Relaxed point defects in MgWO4 (C2/m)

Each is one defect in a periodic cell, named by the atoms that it adds and removes. Nearby atoms may have rearranged, and its site needn't be the most stable one. Unless it was free, the lattice is the bulk crystal's, which may come from another functional.

One W vacancy (Mg16O64W15), relaxed in r2SCAN:
95
Lattice="-8.2266 0 -6.7039 18.5384 -9.2853 6.6528 -18.5384 -9.2853 -6.6528" pbc="T T T"
O -21.796 -10.746 -11.363
O -21.848 -7.92 -11.302
Mg -20.354 -9.25 -10.917
W -17.533 -11.578 -10.037
W -17.482 -6.949 -10.019
O -16.212 -10.648 -9.358
O -16.269 -7.974 -9.281
O -15.787 -13.99 -9.104
O -15.739 -4.724 -9.052
O -20.886 -9.598 -9.014
W -10.438 -9.247 -7.343
O -9.573 -17.137 -7.017
O -9.569 -13.926 -6.987
O -9.562 -10.723 -6.983
O -14.685 -12.499 -6.923
O -14.733 -9.336 -6.949
O -9.601 -4.64 -6.947
O -9.562 -7.818 -6.843
Mg -13.367 -10.976 -6.674
O -14.729 -6.055 -6.744
O -9.55 -1.458 -6.729
Mg -13.423 -7.58 -6.608
O -12.012 -12.448 -6.481
O -12.05 -6.103 -6.499
O -12.029 -9.281 -6.426
W -11.172 -13.923 -6.071
W -16.336 -9.355 -6.028
W -11.193 -4.662 -6.022
O -8.45 -15.342 -4.691
O -8.536 -12.496 -4.699
O -3.258 -7.894 -4.725
O -8.407 -6.074 -4.659
O -3.316 -10.875 -4.62
O -8.391 -3.207 -4.637
Mg -7.095 -13.857 -4.334
Mg -1.765 -9.298 -4.318
O -5.814 -9.168 -4.303
Mg -6.858 -4.667 -4.277
O -5.348 -12.907 -4.082
O -10.513 -10.552 -4.064
O -5.345 -6.036 -4.072
O -5.335 -3.335 -4.08
O -10.527 -7.921 -4.016
O -3.461 -16.2 -3.614
W -4.113 -11.876 -3.352
W -4.113 -7.052 -3.352
W -4.113 -2.307 -3.352
O -4.766 -16.2 -3.09
O 2.301 -7.921 -2.688
O -2.878 -12.907 -2.622
O 2.286 -10.552 -2.64
O -2.882 -6.036 -2.631
O -2.892 -3.335 -2.623
Mg -1.132 -13.857 -2.37
Mg -6.461 -9.298 -2.386
O -2.412 -9.168 -2.4
Mg -1.369 -4.667 -2.427
O -4.91 -10.875 -2.084
O 0.164 -3.207 -2.067
O 0.223 -15.342 -2.013
O 0.31 -12.496 -2.005
O -4.969 -7.894 -1.979
O 0.18 -6.074 -2.045
W 8.109 -9.355 -0.676
W 2.967 -4.662 -0.682
W 2.946 -13.923 -0.633
O 3.802 -9.281 -0.278
O 3.786 -12.448 -0.223
O 3.824 -6.103 -0.204
Mg 5.196 -7.58 -0.096
Mg 0 -15.671 0
Mg 0 -12.196 0
Mg 5.141 -10.976 -0.03
Mg 0 -6.317 0
O 6.502 -6.055 0.04
Mg 0 -2.975 0
O 1.323 -1.458 0.025
O 1.335 -7.818 0.139
O 6.458 -12.499 0.219
O 6.506 -9.336 0.245
O 1.375 -4.64 0.244
O 1.346 -17.137 0.313
O 1.343 -13.926 0.283
O 1.336 -10.723 0.279
W 2.211 -9.247 0.639
O 12.659 -9.598 2.31
O 7.512 -4.724 2.349
O 7.56 -13.99 2.4
O 8.042 -7.974 2.577
O 7.985 -10.648 2.654
W 9.307 -11.578 3.333
W 9.256 -6.949 3.315
Mg 12.128 -9.25 4.214
O 13.622 -7.92 4.598
O 13.569 -10.746 4.659
